Relaxed surfaces of Ta2Be17 (R-3m)

Miller indices refer to the conventional cell with roughly a = 7.4 Å, c = 10.7 Å. A slab's termination, or an adsorbate's site, needn't be the most stable one. Unless it was free, the lattice is the bulk crystal's, which may come from another functional.

A (0001) slab (51 Be and 6 Ta atoms), relaxed in r2SCAN with the first 19 atoms held:
57
Lattice="7.3475 0 0 -3.6737 6.3631 0 0 0 24.6075" pbc="T T F"
Ta 0 4.242 11.012
Be 2.169 0 11.092
Be 5.178 0 11.092
Be -1.085 1.878 11.092
Be 1.085 1.878 11.092
Be -2.589 4.485 11.092
Be 2.589 4.485 11.092
Ta 3.674 2.121 11.172
Be 0 0 12.151
Be 3.674 0.036 12.756
Be 1.868 3.164 12.756
Be 5.48 3.164 12.756
Be 0 2.121 12.873
Be -1.837 5.303 12.873
Be 1.837 5.303 12.873
Be 1.868 1.078 12.991
Be 5.48 1.078 12.991
Be 3.674 4.206 12.991
Be 0 4.242 13.595
Be 2.546 0.141 7.453
Be 4.802 0.141 7.453
Be 1.395 2.134 7.453
Be 5.952 2.134 7.453
Be 2.523 4.088 7.453
Be 4.825 4.088 7.453
Ta 0 0 7.682
Ta 0 4.242 7.824
Be 3.674 2.121 8.417
Be 0 2.141 9.221
Be -1.819 5.293 9.221
Be 1.819 5.293 9.221
Be 1.852 1.069 9.276
Be 5.495 1.069 9.276
Be 3.674 4.224 9.276
Be -1.832 3.185 9.407
Be 1.832 3.185 9.407
Be 0 6.357 9.407
Be 0 0 10.094
Ta 3.674 2.121 14.468
Ta 0 0 14.686
Be -1.097 2.375 14.67
Be 1.097 2.375 14.67
Be -2.166 4.225 14.67
Be 2.166 4.225 14.67
Be -1.068 6.126 14.67
Be 1.068 6.126 14.67
Be 0 4.242 15.903
Be 1.913 1.105 16.187
Be 5.434 1.105 16.187
Be 3.674 4.154 16.187
Be 3.674 0.061 16.466
Be 0 1.951 16.482
Be 1.89 3.151 16.466
Be 5.457 3.151 16.466
Be -1.984 5.388 16.482
Be 1.984 5.388 16.482
Be 3.674 2.121 17.042

A (10-11) slab (34 Be and 4 Ta atoms), relaxed in r2SCAN with the first 14 atoms held:
38
Lattice="5.5394 0 0 -0.6666 5.4992 0 0 0 25.4949" pbc="T T F"
Be 4.54 0.886 10.726
Be 0.714 1.863 11.561
Ta 0.342 4.605 11.596
Be 3.109 4.566 11.561
Be 2.768 1.007 11.845
Be 4.206 2.63 11.845
Be 2.159 2.995 12.578
Be 4.887 0.578 12.917
Be 1.436 1.181 13.459
Be 0.105 2.805 13.459
Be 3.873 3.931 13.459
Be 2.101 5.057 13.459
Be 3.525 1.785 14.001
Be 0.047 4.867 14.341
Be -0.613 5.452 7.606
Be 2.193 0.83 8.015
Be 0.652 2.207 8.017
Be 4.312 3.222 8.015
Be 2.76 4.586 8.017
Be 4.217 1.172 8.605
Be 0.727 4.264 8.787
Be 0.767 0.759 9.585
Be 4.212 4.646 9.585
Ta 2.489 2.703 9.836
Be -0.269 2.707 9.867
Be 2.153 5.44 9.867
Be 0.097 1.355 15.073
Be 3.54 5.239 15.073
Ta 1.876 3.246 15.343
Be 2.176 0.501 15.371
Be 4.637 3.279 15.371
Be 3.849 1.498 16.265
Ta -0.284 5.161 16.925
Be -0.007 2.411 17.13
Be 2.478 5.216 17.13
Be 1.981 1.559 17.317
Be 3.564 3.345 17.317
Be 1.432 3.639 17.856

A (11-20) slab (51 Be and 6 Ta atoms), relaxed in r2SCAN with the first 19 atoms held:
57
Lattice="5.5394 0 0 1.3332 8.184 0 0 0 24.8366" pbc="T T F"
Be 1.097 1.251 11.124
Ta 3.864 1.303 11.124
Be 5.525 3.281 11.124
Be 3.436 4.092 11.124
Be 1.348 4.903 11.124
Ta 3.009 6.881 11.124
Be 5.776 6.933 11.124
Be 2.105 2.884 12.208
Be 4.768 5.3 12.208
Be 0 0 12.628
Be 2.047 0.761 12.93
Be 4.826 7.423 12.93
Be 0.333 2.046 12.961
Be 4.159 3.331 12.991
Be 2.714 4.853 12.991
Be 1 6.138 12.961
Be 0.667 4.092 13.293
Be 4.101 1.208 13.713
Be 2.772 6.976 13.713
Be 2.77 0 7.303
Be 5.218 2.888 7.396
Be 1.655 5.296 7.396
Be 0.718 0.873 7.534
Be 6.154 7.311 7.534
Ta 2.335 2.787 7.655
Ta 4.538 5.397 7.655
Be 4.177 1.174 8.389
Be 2.696 7.01 8.389
Be 0.667 4.092 9.017
Be 2.071 0.785 9.29
Be 0.348 2.051 9.286
Be 4.171 3.319 9.251
Be 2.702 4.865 9.251
Be 6.525 6.133 9.286
Be 4.801 7.399 9.29
Be 0 0 9.58
Be 2.066 2.916 10.115
Be 4.806 5.268 10.115
Ta 2.349 2.743 14.75
Ta 4.523 5.441 14.75
Be 2.77 0 14.846
Be 0.667 0.824 14.773
Be 5.129 2.831 14.806
Be 1.744 5.353 14.806
Be 6.205 7.36 14.773
Be 4.059 1.283 16.014
Be 2.814 6.901 16.014
Be 0.667 4.092 16.243
Be 4.201 3.421 16.545
Be 2.671 4.763 16.545
Be 1.996 0.788 16.602
Be 0.439 2.06 16.612
Be 6.434 6.124 16.612
Be 4.876 7.396 16.602
Be 0 0 16.918
Be 2.278 2.836 17.245
Be 4.594 5.348 17.245

A (01-12) slab (51 Be and 6 Ta atoms), relaxed in r2SCAN with the first 19 atoms held:
57
Lattice="5.5394 0 0 0 7.3475 0 0 0 26.4154" pbc="T T F"
Be 2.159 1.868 11.542
Be 2.159 5.48 11.542
Be 3.525 0 11.592
Be 0.105 1.085 11.989
Be 3.109 3.674 12.032
Be 0.105 6.263 11.989
Ta 0.342 3.674 12.084
Be 3.873 1.837 12.827
Be 3.873 5.511 12.827
Ta 1.864 0 13.57
Be 4.637 0 13.622
Be 2.101 2.589 13.665
Be 2.101 4.758 13.665
Be 0.047 1.806 14.113
Be 4.221 3.674 14.062
Be 0.047 5.541 14.113
Be 3.54 1.505 14.873
Be 0.77 3.674 14.873
Be 3.54 5.843 14.873
Be 2.695 1.863 7.578
Be 4.284 3.674 7.64
Be 2.695 5.484 7.578
Be 3.634 0 7.943
Be 0.771 2.587 7.875
Be 0.771 4.76 7.875
Ta 1.034 0 8.167
Be 4.52 1.81 8.611
Be 4.52 5.537 8.611
Ta 2.556 3.674 9.453
Be 5.338 3.674 9.483
Be 2.801 1.079 9.628
Be 2.801 6.268 9.628
Be 4.868 0 9.964
Be 0.715 1.843 9.994
Be 0.715 5.504 9.994
Be 1.427 0 10.796
Be 4.218 2.183 10.766
Be 4.218 5.165 10.766
Be 1.488 1.809 15.634
Be 2.862 3.674 15.641
Be 1.488 5.538 15.634
Be 4.956 2.581 16.065
Be 4.956 4.767 16.065
Be 2.42 0 16.192
Ta 5.201 0 16.182
Be 3.191 1.842 16.965
Be 3.191 5.506 16.965
Ta 1.241 3.674 17.519
Be 4.033 3.674 17.719
Be 1.403 1.129 17.824
Be 1.403 6.219 17.824
Be 4.925 1.852 18.175
Be 4.925 5.496 18.175
Be 3.426 0 18.251
Be 5.463 0 18.811
Be 2.834 2.393 18.936
Be 2.834 4.955 18.936

A (01-11) slab (102 Be and 12 Ta atoms), relaxed in r2SCAN with the first 41 atoms held:
114
Lattice="7.3475 0 0 -3.6737 12.4378 0 0 0 25.7438" pbc="T T F"
Be 3.674 10.63 11.004
Be 0 6.567 11.095
Be 3.674 2.504 11.186
Be 0 3.041 11.464
Be -1.085 8.222 11.798
Be 1.085 8.222 11.798
Be 1.868 1.768 11.961
Be 5.48 1.768 11.961
Be 2.169 3.952 12.006
Be 5.178 3.952 12.006
Ta 3.674 8.029 11.965
Be -1.837 10.17 12.006
Be 1.837 10.17 12.006
Ta 0 12.312 12.047
Be 1.868 6.135 12.051
Be 5.48 6.135 12.051
Be -2.589 12.119 12.215
Be 2.589 12.119 12.215
Be 0 4.862 12.548
Be 3.674 5.399 12.826
Be 0 1.336 12.917
Be 0 9.711 13.008
Be 3.674 10.248 13.287
Be 1.085 2.991 13.62
Be 6.263 2.991 13.62
Ta 3.674 2.798 13.788
Be 1.837 4.939 13.829
Be 5.511 4.939 13.829
Be -1.806 8.975 13.784
Be 1.806 8.975 13.784
Be -1.505 11.158 13.829
Be 1.505 11.158 13.829
Be 1.868 0.904 13.873
Be 5.48 0.904 13.873
Ta 0 7.081 13.869
Be 2.589 6.888 14.037
Be 4.758 6.888 14.037
Be 3.674 12.068 14.37
Be 3.674 0.168 14.649
Be 3.674 8.543 14.74
Be 0 4.48 14.831
Be 0 0.374 7.641
Be 3.674 4.528 7.674
Be 3.674 0.991 7.964
Be 2.507 6.211 8.16
Be 4.84 6.212 8.16
Be 1.623 1.897 8.286
Be 5.725 1.897 8.286
Be -1.724 8.167 8.25
Be 1.722 8.166 8.251
Be -1.848 12.217 8.301
Be 1.848 12.217 8.3
Be 1.828 4.211 8.455
Be 5.52 4.211 8.455
Ta -0.001 6.083 8.5
Ta 3.674 10.385 8.538
Be -1.109 10.165 8.622
Be 1.11 10.165 8.622
Be 3.674 2.858 8.95
Be 0 3.388 9.058
Be 3.674 7.731 9.248
Be 0 11.781 9.358
Be 0 8.303 9.643
Be 2.594 1.003 9.983
Be 4.754 1.003 9.983
Ta 0 0.888 10.149
Be 1.799 2.93 10.135
Be 5.548 2.93 10.134
Be -1.852 7.009 10.12
Be 1.852 7.008 10.12
Ta 3.674 5.12 10.227
Be -2.181 9.161 10.175
Be 2.181 9.161 10.175
Be -1.884 11.375 10.238
Be 1.884 11.375 10.238
Be -1.083 4.905 10.413
Be 1.084 4.905 10.413
Be 0 10.097 10.715
Be 3.674 5.012 15.121
Be -2.596 10.212 15.415
Be 2.595 10.212 15.415
Be 1.793 3.736 15.59
Be 5.554 3.735 15.59
Ta 0 9.982 15.643
Ta 0 1.776 15.698
Be -1.491 5.949 15.668
Be 1.492 5.949 15.668
Be -1.835 8.087 15.7
Be 1.834 8.087 15.7
Be -1.847 12.163 15.734
Be 1.847 12.163 15.734
Be 2.593 1.673 15.839
Be 4.754 1.673 15.839
Be 3.674 6.812 16.191
Be 3.674 3.32 16.47
Be 0 7.393 16.604
Be 3.674 11.719 16.842
Be 0 12.245 16.909
Be 2.569 4.94 17.218
Be 4.779 4.94 17.218
Ta 0 4.71 17.295
Ta 3.674 9.068 17.331
Be -1.755 10.893 17.433
Be 1.754 10.893 17.432
Be 1.642 0.777 17.545
Be 5.705 0.777 17.545
Be 1.82 2.889 17.52
Be 5.527 2.889 17.52
Be -1.959 6.942 17.589
Be 1.959 6.941 17.589
Be -1.173 8.891 17.64
Be 1.173 8.89 17.639
Be 3.673 1.673 17.858
Be 0 2.273 18.186

A (12-32) slab (85 Be and 10 Ta atoms), relaxed in r2SCAN with the first 34 atoms held:
95
Lattice="8.2919 0 0 0.8907 9.1584 0 0 0 25.7087" pbc="T T F"
Be 8.103 0.632 11.021
Be 3.957 0.682 10.984
Be 8.272 2.94 10.994
Be 4.076 6.305 11.178
Be 5.482 7.843 11.429
Be 5.998 0.223 11.679
Be 1.971 5.895 11.836
Be 1.801 3.587 11.863
Be 6.116 5.846 11.873
Be 6.448 3.79 12.136
Be 8.222 5.097 12.076
Ta 2.798 8.363 12.127
Be 5.037 2.057 12.327
Be 2.964 1.79 12.525
Be 7.11 1.79 12.525
Be 0.891 1.524 12.723
Ta 4.02 4.376 12.923
Be 8.662 8.949 12.914
Be 6.888 7.641 12.974
Be 4.847 6.844 13.214
Be 0.701 6.893 13.177
Be 5.017 9.152 13.187
Be 8.222 3.357 13.371
Be 1.336 4.896 13.622
Be 2.742 6.434 13.872
Be 6.116 2.948 14.029
Be 5.947 0.64 14.056
Be 1.971 2.898 14.066
Be 2.302 0.843 14.329
Be 4.076 2.15 14.269
Ta 6.944 5.415 14.32
Be 1.781 8.268 14.52
Be 3.854 8.001 14.718
Be 8 8.001 14.718
Be 1.233 2.49 7.505
Be 0.818 0.35 7.583
Be 5.115 2.438 7.552
Be 5.567 0.465 7.726
Be 7.31 1.835 7.652
Ta 1.964 5.069 7.976
Be 2.98 7.708 7.993
Be 5.072 7.895 7.988
Be 0.94 7.4 8.312
Be 7.171 7.629 8.254
Ta 3.147 1.102 8.534
Be 5.954 4.457 8.523
Be 7.914 5.746 8.613
Be 8.118 3.674 8.65
Be 3.956 3.634 8.789
Be 4.105 5.929 8.829
Be 7.34 0.085 8.967
Be 0.368 1.673 9.232
Be 1.866 3.15 9.51
Be 1.963 8.793 9.64
Be 6.146 8.829 9.639
Be 5.964 6.511 9.669
Ta 6.068 2.21 9.859
Be 2.299 6.713 9.928
Be 4.066 8.04 9.873
Be 0.901 4.97 10.185
Be 2.977 4.737 10.334
Be 7.111 4.729 10.278
Be 5.045 4.496 10.526
Be 3.648 2.74 10.725
Be 1.849 1.429 10.764
Ta 8.171 7.319 10.755
Be 5.931 7.748 14.882
Be 4.505 6.008 15.145
Ta 8.153 1.375 15.172
Be 2.745 4.688 15.198
Be 0.662 3.887 15.38
Be 4.876 3.942 15.4
Be 0.864 6.19 15.363
Be 4.08 0.429 15.525
Be 5.534 1.917 15.824
Be 6.903 3.489 16.072
Be 2.709 6.783 16.235
Be 2.853 9.13 16.189
Be 6.98 9.08 16.318
Ta 2.789 2.458 16.532
Be 7.305 6.986 16.481
Be 9.078 8.425 16.609
Be 5.88 5.332 16.75
Be 7.971 5.075 16.854
Be 1.725 4.721 17.094
Be 3.843 4.99 17.085
Ta 4.861 7.706 17.133
Be 6.925 1.69 17.343
Be 0.359 3.025 17.251
Be 5.159 3.231 17.485
Be 0.861 1.046 17.563
Be 4.782 1.047 17.605
Be 0.913 6.602 17.56
Be 2.478 8.044 17.962
Be 2.848 0.524 18.156

A (10-10) slab (85 Be and 10 Ta atoms), relaxed in r2SCAN with the first 29 atoms held:
95
Lattice="7.3475 0 0 0 10.687 0 0 0 25.4873" pbc="T T F"
Be 2.589 7.125 10.874
Be 4.758 7.125 10.874
Be 1.868 1.899 11.71
Be 5.48 1.899 11.71
Be 1.806 5.226 11.674
Be 5.541 5.226 11.674
Be 1.837 8.906 11.692
Be 5.511 8.906 11.692
Be 1.085 0 12.51
Be 6.263 0 12.51
Be 0 5.461 12.717
Ta 3.674 0.08 12.753
Be 0 1.781 12.753
Ta 3.674 3.483 12.753
Be 3.674 6.065 12.753
Be 1.505 7.125 12.753
Be 5.843 7.125 12.753
Be 3.674 8.184 12.753
Be 0 8.788 12.788
Be 1.085 3.562 12.995
Be 6.263 3.562 12.995
Be 1.868 1.663 13.795
Be 5.48 1.663 13.795
Be 1.837 5.343 13.813
Be 5.511 5.343 13.813
Be 1.806 9.024 13.831
Be 5.541 9.024 13.831
Be 2.589 7.125 14.631
Be 4.758 7.125 14.631
Be 2.282 5.551 7.451
Be 5.066 5.551 7.451
Be 2.122 8.96 7.564
Be 5.225 8.96 7.564
Be 1.117 7.133 8.206
Be 6.231 7.133 8.206
Be 0 5.209 8.362
Be 1.627 3.63 8.461
Be 5.72 3.63 8.461
Be 0 8.85 8.497
Be 0 1.97 8.557
Be 3.674 2.569 8.65
Be 3.674 4.606 8.637
Ta 3.674 7.22 8.618
Ta 3.674 10.576 8.714
Be 1.074 10.657 8.674
Be 6.274 10.657 8.674
Be 1.851 1.793 9.469
Be 5.497 1.793 9.469
Be 1.794 5.474 9.54
Be 5.554 5.474 9.54
Be 1.835 8.775 9.586
Be 5.512 8.775 9.586
Be 2.572 3.568 10.401
Be 4.775 3.568 10.401
Ta 0 3.658 10.51
Be 2.112 0.01 10.628
Be 5.235 0.01 10.628
Be 0 1.057 10.596
Ta 0 7.042 10.607
Be 3.674 9.007 10.634
Be 0 9.613 10.61
Be 3.674 1.68 10.674
Be 3.674 5.341 10.668
Be 3.674 1.879 14.843
Be 3.674 8.912 14.832
Be 0 2.513 14.92
Be 2.113 3.553 14.875
Be 5.234 3.553 14.875
Be 0 4.638 14.891
Be 3.674 5.251 14.866
Ta 0 7.216 14.921
Ta 0 10.595 15.019
Be 2.574 10.681 15.092
Be 4.774 10.681 15.092
Be 1.829 5.466 15.914
Be 5.518 5.466 15.914
Be 1.858 1.784 16.045
Be 5.49 1.784 16.045
Be 1.856 8.769 15.972
Be 5.491 8.769 15.972
Be 3.674 0.965 16.835
Be 1.07 3.602 16.826
Be 6.278 3.602 16.826
Ta 3.674 3.715 16.789
Be 3.674 9.628 16.84
Ta 3.674 6.969 16.874
Be 0 8.975 16.864
Be 0 1.603 16.956
Be 1.668 10.618 17.003
Be 5.68 10.618 17.003
Be 0 5.412 17.053
Be 1.168 7.133 17.254
Be 6.179 7.133 17.254
Be 2.11 5.326 17.938
Be 5.237 5.326 17.938
